Relaxed structures: F-43m InAs(110) on Fm-3m Xe(110)

1 cell of InAs(110) on 1 of Xe(110), with [1-10] along [1-10]; the film is strained by +0.5% and +0.5% in the plane and −0.3% along its normal. The learned potential PET-MAD placed the film on the substrate, for up to three pairs of terminations. DFT then relaxed up to 6 Å on each side of the interface, with the rest of the substrate held and the rest of the film rigid, and the same atoms of each slab alone.

The interface (11 As, 11 In and 9 Xe atoms), relaxed in r2SCAN+rVV10:
31
Lattice="4.3282 0 0 0 6.1209 0 0 0 56" pbc="T T F"
Xe 4.308 0.002 7.105
Xe 2.14 3.061 9.362
Xe 4.302 6.117 11.572
Xe 2.164 3.061 13.794
Xe 0 0 15.958
Xe 2.164 3.061 18.123
Xe 0.027 0.011 20.322
Xe 2.201 3.09 22.56
Xe 0.058 0.043 24.683
As 2.241 2.826 26.996
In 0.076 4.105 27.712
In 2.246 1.479 29.282
As 0.08 6.085 29.395
As 2.247 2.979 31.48
In 0.084 4.511 31.535
In 2.248 1.47 33.645
As 0.083 6.069 33.645
As 2.247 3.008 35.79
In 0.083 4.53 35.791
In 2.248 1.47 37.936
As 0.083 6.069 37.936
As 2.247 3.008 40.081
In 0.083 4.53 40.081
In 2.248 1.47 42.227
As 0.083 6.069 42.227
In 0.086 4.511 44.337
As 2.249 2.978 44.392
As 0.086 6.08 46.484
In 2.251 1.478 46.596
In 0.082 4.094 48.168
As 2.247 2.811 48.895

The strained slab of F-43m InAs(110) alone (11 As and 11 In atoms), relaxed in r2SCAN+rVV10:
22
Lattice="4.3282 0 0 0 6.1209 0 0 0 35.84" pbc="T T F"
As 2.247 2.811 6.961
In 0.082 4.094 7.688
In 2.251 1.478 9.26
As 0.085 6.08 9.371
As 2.249 2.978 11.464
In 0.086 4.511 11.518
In 2.248 1.47 13.629
As 0.083 6.069 13.629
As 2.247 3.008 15.775
In 0.083 4.53 15.775
In 2.248 1.47 17.92
As 0.083 6.069 17.92
As 2.247 3.008 20.066
In 0.083 4.53 20.066
In 2.248 1.47 22.211
As 0.083 6.069 22.211
In 0.086 4.511 24.321
As 2.249 2.978 24.377
As 0.086 6.08 26.468
In 2.251 1.478 26.58
In 0.082 4.094 28.152
As 2.247 2.811 28.879
